Relaxed structures from a DFT study of N on O's site in amorphous In-Ga-Zn oxide (In:Ga:Zn = 1:2:1)

They can include metastable forms and reference structures, such as a clean host or a free molecule. Learned potentials proposed many of the starting structures, and made any amorphous part.

A periodic cell (Ga36In18O99Zn18), relaxed in r2SCAN:
171
Lattice="12.8828 0 0 0 12.8828 0 0 0 12.8828" pbc="T T T"
O 5.757 3.739 0.03
Ga 11.237 11.049 0.046
Zn 9.555 1.306 0.135
O 11.235 12.872 0.166
O 7.843 0.738 0.583
O 3.128 2.467 0.591
O 3.619 5.254 0.719
Ga 1.156 9.175 0.669
Zn 4.602 1.212 0.936
O 12.689 5.232 0.979
In 1.668 6.218 0.959
O 9.594 6.307 1.061
Ga 4.637 6.878 1.112
O 10.43 9.815 1.08
In 11.045 7.804 1.254
Ga 9.775 4.193 1.435
O 6.443 6.347 1.378
Ga 2.305 11.935 1.442
Zn 12.136 1.208 1.478
Ga 5.204 10.837 1.469
O 10.269 2.273 1.608
Ga 6.314 4.449 1.609
In 8.441 10.156 1.577
O 2.275 10.132 1.735
O 0.237 8.038 1.808
O 4.079 12.295 1.755
O 6.88 11.484 1.865
O 3.134 7.404 1.993
O 1.035 0.152 2.207
O 8.018 4.142 2.173
Ga 7.204 0.4 2.267
Zn 8.169 6.733 2.34
Zn 3.295 3.906 2.393
O 5.164 9.295 2.439
O 5.766 1.517 2.461
O 12.804 2.635 2.844
Ga 12.633 4.531 2.788
O 1.688 4.992 2.81
O 7.889 8.609 2.878
O 10.711 4.411 3.026
O 5.087 4.571 3.05
Zn 3.3 8.994 3.022
Ga 1.399 1.66 3.38
O 11.024 7.925 3.419
O 9.514 10.724 3.393
O 3.033 2.378 3.529
O 11.126 0.233 3.575
Ga 12.752 8.547 3.601
In 10.642 2.316 3.739
O 8.112 0.3 3.852
Ga 6.325 8.888 3.902
Zn 12.778 12.125 3.895
Zn 4.613 1.349 4.013
Zn 8.113 4.432 4.146
O 8.746 6.298 4.141
O 0.146 10.273 4.144
Ga 9.656 12.235 4.391
O 12.491 5.388 4.501
O 5.274 7.476 4.492
In 9.437 8.97 4.471
Ga 5.167 5.633 4.565
In 1.635 5.803 4.748
Zn 10.661 5.943 4.685
O 1.184 7.837 4.702
O 3.608 12.692 4.812
O 0.794 0.759 4.851
O 8.834 2.799 4.85
O 3.346 9.595 4.862
O 5.992 10.526 4.859
Ga 4.311 11.094 5.367
O 6.663 5.035 5.495
O 3.576 5.858 5.592
O 7.536 8.628 5.552
O 11.346 2.785 5.724
In 7.68 1.106 5.757
O 5.572 1.768 5.757
O 1.486 4.005 5.868
In 1.4 9.636 5.852
Ga 2.126 0.231 5.974
O 9.775 0.413 6.035
O 9.095 10.858 6.003
O 10.179 7.835 6.063
In 8.213 6.661 6.233
In 4.077 7.884 6.246
Ga 7.263 10.508 6.24
O 9.638 5.127 6.365
Ga 9.518 3.352 6.594
Ga 12.746 3.659 6.608
O 1.349 11.596 6.562
Zn 6.245 3.501 6.684
O 6.7 12.398 6.779
Ga 11.37 1.184 6.928
Ga 4.818 0.552 7.067
O 3.061 1.374 7.103
In 3.006 3.495 7.101
O 12.639 9.374 7.143
O 4.226 11.57 7.17
O 7.841 2.616 7.325
O 0.192 1.92 7.42
Ga 10.967 8.685 7.444
O 2.871 9.091 7.44
Ga 9.763 11.672 7.57
O 4.805 4.063 7.733
O 11.49 12.369 7.666
O 5.348 7.329 7.788
O 12.142 4.79 7.927
O 10.336 2.32 8.031
O 6.971 10.013 8.003
In 0.13 11.126 8.234
O 8.008 7.003 8.344
O 10.248 10.046 8.513
Ga 6.695 8.312 8.569
Ga 3.421 10.46 8.643
O 5.328 0.914 8.845
Zn 5.082 5.617 8.767
O 8.657 12.637 8.787
O 1.955 3.839 8.884
O 11.108 7.545 8.916
In 6.501 11.913 8.916
Ga 12.263 6.167 9.124
O 1.943 11.409 9.247
In 0.983 1.901 9.302
In 8.64 2.03 9.295
Zn 11.01 3.801 9.3
O 9.126 4.154 9.478
O 1.097 6.67 9.589
Ga 8.196 5.683 9.657
O 4.743 11.11 9.803
Ga 2.235 5.218 10.048
O 6.488 5.121 10.052
O 3.792 6.204 10.115
O 0.139 9.567 10.172
O 12.773 0.032 10.262
Ga 4.326 1.537 10.264
O 6.135 8.603 10.317
O 3.084 9.028 10.256
O 12.214 2.696 10.369
In 10.943 9.012 10.429
O 2.519 1.301 10.488
Ga 1.429 8.26 10.488
Zn 9.265 12.076 10.568
O 7.153 2.129 10.735
O 4.407 3.349 10.739
O 11.605 5.359 10.66
Ga 4.401 7.858 10.763
O 7.304 11.641 10.944
O 9.854 1.1 11.037
Ga 6.24 3.665 11.116
In 1.006 11.39 11.099
Ga 11.728 1.084 11.35
O 8.563 6.518 11.264
O 10.453 10.812 11.28
Zn 4.071 11.776 11.502
Ga 6.539 10.024 11.568
O 1.825 4.537 11.734
Zn 6.856 0.53 11.868
O 4.915 0.67 11.857
Ga 10.206 5.994 11.941
O 11.12 7.658 12.037
In 12.539 4.01 12.109
O 1.584 7.856 12.331
Zn 1.911 1.394 12.367
Ga 3.619 3.881 12.364
Zn 7.157 7.3 12.399
O 5.141 7.508 12.377
O 2.341 12.266 12.459
O 10.351 4.211 12.565
O 5.058 10.497 12.553
O 0.063 1.948 12.679
O 7.696 9.18 12.714
O 0.139 10.541 12.839

A periodic cell (Ga36In18O99Zn18), relaxed in r2SCAN:
171
Lattice="12.8828 0 0 0 12.8828 0 0 0 12.8828" pbc="T T T"
O 0.08 10.516 0.043
Ga 11.165 11.006 0.049
O 5.852 3.698 0.106
Zn 9.574 1.347 0.178
O 11.116 12.818 0.17
O 7.88 0.632 0.54
O 2.991 2.152 0.483
Ga 1.084 9.093 0.635
O 3.509 4.929 0.829
O 12.875 5.119 0.785
Zn 4.521 1.07 0.906
In 1.826 6.167 0.935
O 10.394 9.774 1.122
O 9.648 6.244 1.153
In 11.016 7.795 1.268
Ga 2.278 11.779 1.344
Ga 4.884 7.473 1.356
Zn 12.093 1.038 1.478
Ga 9.81 4.222 1.54
O 6.491 6.466 1.478
Ga 5.168 10.751 1.46
Ga 6.28 4.576 1.624
In 8.416 10.113 1.622
O 10.175 2.329 1.741
O 2.26 9.985 1.704
O 0.194 7.97 1.799
O 4.019 12.157 1.795
O 6.83 11.413 1.867
O 1.069 0.039 2.12
O 3.224 7.277 2.081
Ga 7.185 0.344 2.208
O 8.022 4.289 2.236
O 5.181 9.106 2.348
O 5.715 1.4 2.39
Zn 8.223 6.712 2.426
Zn 3.35 4.001 2.54
Ga 12.764 4.329 2.457
O 0.006 2.506 2.697
O 1.55 5.032 2.917
O 7.903 8.595 2.977
O 11.008 4.5 3.067
Ga 1.511 1.562 3.224
O 5.162 4.623 3.165
Zn 3.039 8.844 3.167
O 11.219 0.221 3.341
O 9.532 10.73 3.408
O 3.1 2.356 3.469
O 11.014 7.946 3.465
Ga 12.743 8.585 3.564
O 8.126 0.327 3.772
In 10.684 2.277 3.829
Zn 12.845 12.101 3.789
Zn 4.694 1.384 4.018
Ga 6.331 8.845 3.985
Zn 8.034 4.469 4.201
O 8.818 6.288 4.231
O 0.093 10.279 4.182
Ga 9.722 12.305 4.251
Zn 10.715 6.104 4.535
O 1.326 7.928 4.495
O 5.143 7.548 4.601
In 9.419 9.059 4.58
O 0.924 0.68 4.705
Ga 5.168 5.694 4.682
O 6.032 10.548 4.735
In 1.599 5.888 4.812
O 3.256 9.746 4.815
O 8.871 2.898 4.859
O 12.418 5.779 5.26
O 3.98 12.829 5.365
Ga 4.371 11.058 5.463
O 5.725 2.001 5.641
O 6.712 5.164 5.585
O 7.5 8.615 5.634
O 9.93 0.639 5.673
In 7.732 1.081 5.709
O 3.56 5.704 5.654
O 11.473 2.811 5.772
O 1.373 3.984 5.8
In 1.347 9.671 5.901
O 8.974 11.001 6.037
O 10.176 7.934 6.137
Ga 1.861 0.525 6.243
Ga 12.492 4.275 6.304
In 8.342 6.662 6.342
Ga 7.161 10.513 6.264
In 4.147 8.168 6.414
Ga 9.53 3.332 6.628
O 9.719 5.106 6.572
O 1.655 11.638 6.615
Zn 6.368 3.594 6.742
O 6.518 12.437 6.731
Ga 4.827 0.863 6.872
Ga 11.372 1.13 6.894
In 3.088 3.824 6.887
O 3.066 1.676 7.063
O 4.606 10.268 7.131
O 12.554 9.689 7.158
O 7.877 2.536 7.327
O 0.36 1.1 7.435
Ga 11.068 8.713 7.505
O 2.479 8.754 7.486
O 11.228 12.29 7.593
Ga 9.617 11.425 7.743
O 4.888 4.063 7.773
O 5.375 7.384 7.892
O 10.363 2.244 8.011
O 12.278 4.624 8.08
O 7.223 10.053 8.086
In 0.173 11.558 8.151
O 8.029 6.974 8.434
Ga 6.771 8.36 8.605
O 10.118 9.87 8.632
O 5.187 0.849 8.724
O 2.099 3.94 8.732
Ga 3.337 10.139 8.651
Zn 5.166 5.631 8.781
O 8.56 12.599 8.804
O 11.23 7.502 8.904
In 6.382 11.885 8.881
In 1.108 2.143 9.059
Ga 12.305 6.088 9.171
O 1.917 11.199 9.248
In 8.629 1.955 9.307
Zn 10.989 3.716 9.289
O 9.117 4.064 9.521
Ga 8.204 5.611 9.71
O 1.135 6.549 9.657
O 4.648 11.05 9.711
Ga 2.347 5.164 10.043
O 6.498 5.077 10.122
Ga 4.264 1.476 10.21
O 12.286 2.551 10.225
O 3.872 6.154 10.163
O 3.125 8.901 10.238
O 12.587 12.581 10.23
O 2.436 1.241 10.332
O 6.186 8.573 10.367
O 0.127 9.342 10.371
Ga 1.469 8.128 10.516
In 10.925 8.927 10.469
Zn 9.189 12.038 10.62
O 7.078 2.072 10.691
O 11.581 5.254 10.662
O 4.383 3.25 10.814
Ga 4.473 7.791 10.809
O 7.236 11.605 10.942
O 9.839 1.079 11.028
In 0.935 11.178 11.07
Ga 11.72 0.961 11.226
Ga 6.202 3.619 11.181
O 8.596 6.422 11.329
O 10.321 10.703 11.33
Zn 4.043 11.661 11.415
O 1.823 4.331 11.603
Ga 6.565 9.99 11.607
O 4.866 0.56 11.783
Zn 6.811 0.51 11.862
In 12.575 3.865 11.998
Ga 10.251 5.893 11.975
O 11.117 7.569 12.069
Zn 1.804 1.186 12.193
Ga 3.468 3.658 12.41
Zn 7.182 7.229 12.405
O 5.152 7.442 12.447
O 1.679 7.779 12.37
O 2.318 12.09 12.367
O 5.027 10.407 12.545
O 12.855 1.794 12.595
O 10.416 4.148 12.657
O 7.668 9.119 12.785

A periodic cell (Ga36In18O99Zn18), relaxed in r2SCAN:
171
Lattice="12.8828 0 0 0 12.8828 0 0 0 12.8828" pbc="T T T"
Zn 9.618 1.313 0.193
O 5.962 3.594 0.186
O 11.208 12.741 0.156
O 2.962 2.167 0.516
Ga 1.26 9.018 0.526
O 7.938 0.599 0.627
O 3.509 4.896 0.789
O 0.001 5.09 0.826
Zn 4.55 1.191 0.997
In 1.842 6.146 1.038
O 9.696 6.244 1.083
O 10.467 9.786 1.123
In 11.066 7.791 1.156
O 6.455 6.462 1.435
Ga 4.919 7.508 1.351
Ga 2.318 11.771 1.411
Zn 12.086 1.021 1.504
Ga 9.828 4.218 1.533
Ga 6.293 4.596 1.637
O 0.272 7.92 1.648
In 8.462 10.151 1.629
Ga 5.217 10.789 1.552
O 10.214 2.311 1.736
O 2.261 9.969 1.721
O 4.04 12.193 1.853
O 6.861 11.418 2.026
O 1.067 0.021 2.127
O 8.055 4.338 2.243
O 3.304 7.21 2.164
Ga 7.214 0.351 2.288
Zn 8.214 6.718 2.302
O 5.15 9.131 2.412
O 5.747 1.409 2.485
Zn 3.378 3.961 2.515
Ga 12.763 4.3 2.499
O 0.004 2.475 2.745
O 1.572 4.98 2.946
O 7.858 8.59 2.923
O 10.996 4.469 3.079
O 5.159 4.613 3.179
Zn 3.072 8.806 3.198
Ga 1.517 1.539 3.252
O 11.076 7.872 3.347
O 11.183 0.178 3.38
Ga 12.779 8.554 3.408
O 9.545 10.681 3.447
O 3.118 2.317 3.461
In 10.659 2.228 3.849
Zn 12.823 12.095 3.789
O 8.14 0.304 3.859
Ga 6.325 8.85 4.012
O 0.099 10.247 4.046
Zn 4.69 1.382 4.094
Zn 8.072 4.498 4.207
O 8.813 6.356 4.164
O 1.333 7.898 4.36
In 9.438 8.885 4.422
Ga 9.704 12.234 4.362
Zn 10.7 6.025 4.568
O 0.965 0.623 4.721
Ga 5.166 5.704 4.678
O 5.175 7.553 4.678
In 1.621 5.886 4.827
O 8.861 2.889 4.864
O 3.235 9.646 4.914
O 5.949 10.513 4.863
O 12.445 5.728 5.233
O 3.936 12.774 5.474
O 6.714 5.158 5.579
O 7.561 8.647 5.595
Ga 4.293 10.994 5.592
O 9.957 0.649 5.725
O 5.685 2.021 5.711
O 3.568 5.77 5.7
In 7.724 1.111 5.752
O 11.486 2.796 5.77
O 1.431 3.972 5.812
In 1.254 9.632 5.779
O 8.971 11.096 6.045
O 10.174 7.864 6.051
Ga 1.876 0.463 6.283
Ga 12.542 4.23 6.292
In 8.296 6.661 6.304
Ga 7.215 10.493 6.255
O 9.703 5.107 6.448
In 4.035 8.032 6.489
Ga 9.549 3.334 6.629
O 1.572 11.557 6.599
Zn 6.34 3.642 6.812
O 6.487 12.477 6.791
Ga 4.836 0.847 6.941
Ga 11.412 1.128 6.916
In 3.095 3.802 6.966
O 12.474 9.653 7.028
O 3.066 1.641 7.14
O 7.87 2.572 7.346
O 2.088 8.292 7.301
O 4.346 10.141 7.262
O 0.389 1.112 7.427
Ga 10.981 8.7 7.417
O 11.286 12.292 7.648
Ga 9.663 11.471 7.731
O 4.874 4.18 7.844
O 10.364 2.237 8.014
O 12.208 4.595 8.041
O 5.289 7.432 8.013
O 7.102 10.078 8.052
In 0.174 11.415 8.189
O 7.961 6.946 8.372
O 10.068 9.861 8.558
Ga 6.747 8.375 8.682
O 5.199 0.847 8.801
O 2.021 3.893 8.756
O 11.172 7.494 8.822
O 8.632 12.638 8.818
Ga 3.626 10.389 8.928
In 6.54 11.981 8.939
Zn 5.072 5.724 8.979
In 1.134 2.033 9.112
Ga 12.203 6.057 9.119
Ga 1.48 8.351 9.05
O 2.108 11.372 9.213
In 8.642 1.993 9.328
Zn 11.008 3.659 9.312
O 9.124 4.092 9.465
O 1.034 6.609 9.488
Ga 8.181 5.62 9.677
O 0.184 9.516 9.764
Ga 2.143 5.182 10.018
O 3.031 8.903 9.995
O 4.909 11.12 9.98
O 12.297 2.503 10.246
O 6.481 5.125 10.205
O 12.713 12.573 10.249
Ga 4.309 1.515 10.282
O 3.669 6.119 10.304
O 2.489 1.25 10.43
In 11.028 8.942 10.362
O 6.6 8.647 10.465
O 11.572 5.228 10.644
O 7.102 2.122 10.716
Zn 9.262 12.055 10.657
O 4.393 3.29 10.86
In 1.075 11.101 10.989
O 7.341 11.735 11.015
O 9.886 1.075 11.065
O 10.432 10.695 11.249
Ga 11.773 0.908 11.252
Ga 6.209 3.657 11.262
O 8.617 6.449 11.265
Ga 3.622 7.677 11.292
O 1.709 4.301 11.575
Ga 6.597 10.105 11.605
Zn 4.125 11.803 11.632
Zn 6.875 0.6 11.941
O 4.926 0.674 11.894
Ga 10.232 5.9 11.944
In 12.521 3.84 12.034
Zn 7.1 7.444 12.038
O 11.16 7.58 11.963
Zn 1.785 1.143 12.264
Ga 3.333 3.654 12.359
O 5.043 7.627 12.413
O 2.076 7.71 12.403
O 2.312 12.053 12.421
O 12.852 1.784 12.635
O 10.399 4.136 12.635
O 0.11 10.226 12.634
O 5.095 10.494 12.637
O 7.661 9.216 12.845
Ga 11.258 10.935 12.866

A periodic cell (Ga36In18NO98Zn18, charge +1), relaxed in r2SCAN:
171
Lattice="12.8828 0 0 0 12.8828 0 0 0 12.8828" pbc="T T T"
Ga 11.396 10.822 0.012
O 5.729 3.796 0.111
Zn 9.61 0.663 0.223
O 11.38 12.641 0.228
O 3.044 2.345 0.586
Ga 1.395 9.091 0.625
O 8.457 11.974 0.763
O 3.526 5.071 0.862
Zn 4.64 1.327 1.002
O 12.674 5.246 1.005
O 9.617 6.264 1.022
N 7.049 12.467 1.022
In 1.791 6.22 1.114
In 11.239 7.534 1.173
O 10.725 9.595 1.152
Ga 9.449 3.811 1.404
Ga 4.941 7.673 1.376
Ga 5.542 11.107 1.393
Ga 2.502 11.917 1.438
Zn 12.35 0.89 1.543
O 8.994 1.894 1.549
In 8.73 10.014 1.498
Ga 6.081 4.617 1.701
O 0.388 7.983 1.738
O 6.284 6.481 1.78
O 2.35 10.136 1.768
O 4.245 12.381 1.807
O 1.215 0.084 2.228
O 7.864 4.366 2.229
O 3.305 7.444 2.185
Ga 7.484 0.998 2.298
Zn 8.188 6.689 2.263
O 5.308 9.424 2.339
O 5.918 1.942 2.353
Zn 3.176 3.927 2.407
Ga 12.559 4.363 2.717
O 0.019 2.504 2.789
O 10.677 3.898 2.807
O 1.552 4.996 2.905
O 7.9 8.637 2.874
Zn 3.281 9.079 3.162
O 11.171 0.205 3.257
O 5.034 4.45 3.321
Ga 1.526 1.597 3.404
O 11.076 7.801 3.368
O 9.606 10.654 3.406
Ga 12.735 8.589 3.459
O 3.105 2.41 3.562
O 8.015 0.221 3.888
Zn 12.825 12.118 3.875
In 10.654 2.128 3.975
Zn 4.982 2.357 3.979
Ga 6.357 8.894 3.968
O 8.783 6.347 4.144
O 0.094 10.271 4.08
Zn 8.125 4.482 4.2
Ga 9.646 12.203 4.32
In 9.442 8.869 4.403
O 12.305 5.216 4.582
O 5.192 7.597 4.615
O 1.029 7.813 4.638
Ga 5.149 5.751 4.667
Zn 10.64 6.14 4.732
O 0.903 0.656 4.823
In 1.638 5.887 4.761
O 8.786 2.83 4.912
O 5.91 10.533 4.864
O 3.182 9.612 4.968
O 10.017 0.617 5.646
O 6.684 5.152 5.572
O 7.577 8.67 5.556
O 5.669 2.069 5.744
O 3.557 5.861 5.701
Ga 4.268 10.947 5.679
In 7.69 1.076 5.799
O 11.448 2.747 5.843
O 3.741 12.66 5.794
O 1.391 4.149 5.908
In 1.186 9.59 5.862
O 10.175 7.786 6.037
O 8.95 11.107 6.016
Ga 12.472 4.207 6.216
Ga 7.188 10.516 6.235
In 8.194 6.647 6.271
Ga 1.873 0.39 6.365
O 9.646 5.082 6.396
In 3.995 7.986 6.496
O 1.378 11.518 6.647
Ga 9.492 3.314 6.703
O 6.46 12.477 6.776
Ga 4.742 0.895 6.931
Zn 6.331 3.66 6.875
Ga 11.407 1.077 6.967
In 3.027 3.86 7.077
O 12.379 9.582 7.075
O 2.989 1.726 7.194
O 4.369 10.04 7.306
O 7.836 2.538 7.414
O 2.083 8.307 7.398
O 0.359 1.107 7.472
Ga 10.901 8.632 7.469
Ga 9.622 11.417 7.73
O 11.232 12.257 7.696
O 4.838 4.224 7.85
O 12.102 4.704 7.936
O 5.305 7.392 7.989
O 7.109 10.086 8.028
O 10.339 2.188 8.054
O 7.973 6.947 8.343
In 0.085 11.321 8.277
Ga 6.741 8.378 8.637
O 10.002 9.82 8.595
O 5.197 0.91 8.783
O 8.614 12.618 8.812
O 1.926 3.939 8.857
O 11.11 7.443 8.881
Ga 3.621 10.34 8.948
In 6.51 12.003 8.905
Zn 5.047 5.736 9.025
In 1.104 2.026 9.132
Ga 1.472 8.347 9.136
Ga 12.18 6.033 9.193
O 2.122 11.358 9.217
Zn 11.034 3.634 9.309
In 8.655 1.935 9.418
O 9.13 4.055 9.424
Ga 8.198 5.595 9.626
O 0.99 6.617 9.602
O 0.172 9.537 9.8
O 4.899 11.142 9.962
O 6.51 5.042 10.127
Ga 2.101 5.197 10.149
O 3.039 8.895 10.066
Ga 4.257 1.552 10.245
O 12.29 2.506 10.306
O 12.71 12.554 10.277
O 3.665 6.105 10.383
O 6.581 8.65 10.42
In 11.047 8.877 10.421
O 2.454 1.273 10.456
Zn 9.27 11.91 10.614
O 11.541 5.14 10.69
O 4.39 3.326 10.803
O 7.204 2.058 10.938
In 1.158 11.168 11.023
O 7.331 11.715 10.957
O 9.909 0.896 11.132
Ga 6.223 3.614 11.227
O 8.592 6.414 11.229
Ga 11.806 0.912 11.281
O 10.44 10.608 11.337
Ga 3.651 7.675 11.359
Ga 6.567 10.105 11.555
Zn 4.113 11.854 11.598
O 1.716 4.377 11.755
O 4.867 0.744 11.861
Zn 6.78 0.432 12.021
Ga 10.147 5.836 12.022
Zn 7.13 7.471 11.951
O 11.195 7.462 11.962
In 12.5 3.885 12.176
Zn 1.866 1.312 12.323
Ga 3.526 3.817 12.411
O 5.118 7.619 12.439
O 2.122 7.749 12.474
O 2.349 12.191 12.467
O 0.253 10.22 12.629
O 5.085 10.527 12.598
O 12.86 1.813 12.699
O 10.289 4.005 12.658
O 7.601 9.21 12.841

A periodic cell (Ga36In18NO98Zn18, charge +1), relaxed in HSE06:
171
Lattice="12.8828 0 0 0 12.8828 0 0 0 12.8828" pbc="T T T"
O 5.761 3.797 0.129
Zn 9.603 0.626 0.224
O 11.383 12.649 0.242
O 3.029 2.32 0.56
Ga 1.384 9.086 0.622
O 3.485 5.053 0.835
O 8.425 11.955 0.771
Zn 4.63 1.329 0.997
O 12.721 5.204 1.01
O 9.632 6.347 1.017
N 7.051 12.451 1.025
In 1.791 6.227 1.14
In 11.226 7.609 1.165
O 10.716 9.644 1.153
Ga 9.448 3.746 1.414
Ga 4.954 7.679 1.364
Ga 5.54 11.111 1.381
Ga 2.498 11.907 1.418
Zn 12.37 0.909 1.542
O 8.959 1.873 1.516
In 8.726 10.015 1.514
Ga 6.114 4.626 1.699
O 6.304 6.49 1.745
O 0.373 7.99 1.744
O 2.343 10.132 1.753
O 4.236 12.37 1.787
O 1.225 0.078 2.218
O 7.894 4.377 2.237
O 3.322 7.448 2.174
Ga 7.471 0.981 2.297
Zn 8.203 6.691 2.276
O 5.319 9.432 2.332
O 5.914 1.923 2.353
Zn 3.195 3.967 2.428
Ga 12.576 4.346 2.719
O 0.058 2.499 2.785
O 10.698 3.836 2.793
O 1.563 5.021 2.933
O 7.904 8.647 2.887
Zn 3.303 9.093 3.143
O 11.173 0.219 3.288
O 5.054 4.474 3.31
Ga 1.555 1.587 3.39
O 11.069 7.84 3.369
O 9.592 10.662 3.422
O 3.119 2.42 3.542
Ga 12.733 8.598 3.471
O 8.026 0.243 3.895
Zn 12.84 12.124 3.875
In 10.67 2.126 4.02
Zn 4.986 2.347 3.974
Ga 6.366 8.899 3.975
O 0.115 10.275 4.083
Zn 8.148 4.486 4.216
O 8.796 6.352 4.155
Ga 9.648 12.216 4.324
In 9.44 8.882 4.412
O 12.294 5.202 4.577
O 5.212 7.605 4.621
Ga 5.158 5.763 4.668
Zn 10.657 6.176 4.733
O 0.992 7.808 4.665
O 0.946 0.65 4.811
In 1.636 5.904 4.777
O 8.805 2.829 4.932
O 5.918 10.525 4.879
O 3.183 9.6 4.962
O 6.69 5.161 5.57
O 7.593 8.669 5.56
O 10.015 0.613 5.669
O 5.683 2.053 5.735
O 3.56 5.895 5.678
Ga 4.27 10.924 5.683
In 7.7 1.075 5.808
O 3.756 12.634 5.81
O 11.477 2.736 5.861
O 1.385 4.208 5.949
In 1.196 9.591 5.864
O 10.18 7.802 6.04
O 8.952 11.111 6.025
Ga 12.462 4.221 6.226
Ga 7.2 10.511 6.242
In 8.209 6.648 6.273
Ga 1.887 0.384 6.364
O 9.639 5.078 6.395
In 3.994 7.974 6.502
O 1.378 11.518 6.646
Ga 9.474 3.318 6.723
O 6.475 12.481 6.782
Ga 4.758 0.881 6.922
Zn 6.316 3.659 6.858
Ga 11.412 1.085 6.989
In 3.008 3.831 7.09
O 12.388 9.587 7.071
O 3.01 1.721 7.154
O 4.352 10.017 7.303
O 7.826 2.536 7.415
O 2.084 8.311 7.398
O 0.371 1.111 7.478
Ga 10.909 8.646 7.47
Ga 9.632 11.434 7.726
O 11.246 12.265 7.712
O 4.815 4.244 7.815
O 12.078 4.721 7.941
O 5.291 7.398 8.006
O 7.092 10.077 8.025
O 10.324 2.191 8.056
O 7.954 6.929 8.339
In 0.09 11.312 8.264
Ga 6.736 8.37 8.642
O 10.011 9.836 8.586
O 5.196 0.904 8.777
O 8.608 12.619 8.807
O 1.911 3.912 8.855
O 11.113 7.462 8.883
Ga 3.612 10.321 8.945
In 6.506 11.992 8.899
Zn 5.037 5.726 9.029
Ga 1.466 8.343 9.131
In 1.076 2.019 9.153
Ga 12.159 6.04 9.205
O 2.103 11.323 9.217
Zn 11.018 3.646 9.316
In 8.636 1.937 9.412
O 9.113 4.048 9.414
Ga 8.184 5.586 9.635
O 0.978 6.611 9.583
O 0.166 9.532 9.794
O 4.885 11.146 9.935
O 6.501 5.026 10.129
Ga 2.08 5.188 10.128
O 3.028 8.878 10.068
Ga 4.259 1.548 10.24
O 12.269 2.507 10.303
O 12.711 12.563 10.29
O 2.455 1.266 10.431
O 3.637 6.095 10.377
O 6.619 8.659 10.423
In 11.055 8.889 10.415
Zn 9.268 11.908 10.601
O 11.532 5.149 10.706
O 4.388 3.312 10.824
O 7.2 2.061 10.931
O 7.327 11.709 10.947
In 1.14 11.164 11.012
O 9.903 0.887 11.135
Ga 6.215 3.612 11.246
O 8.586 6.392 11.236
Ga 11.793 0.918 11.281
O 10.451 10.613 11.327
Ga 3.628 7.655 11.363
Ga 6.591 10.1 11.564
Zn 4.119 11.842 11.586
O 1.691 4.339 11.71
O 4.863 0.734 11.848
Zn 6.769 0.424 12.008
Zn 7.138 7.476 11.957
O 11.191 7.488 11.96
Ga 10.143 5.86 12.05
In 12.49 3.89 12.181
Zn 1.856 1.29 12.298
Ga 3.464 3.797 12.396
O 5.103 7.63 12.427
O 2.343 12.166 12.447
O 2.109 7.736 12.487
O 0.249 10.213 12.618
O 5.104 10.529 12.587
O 12.85 1.819 12.681
O 10.292 4.036 12.69
O 7.61 9.211 12.856
Ga 11.401 10.84 12.88
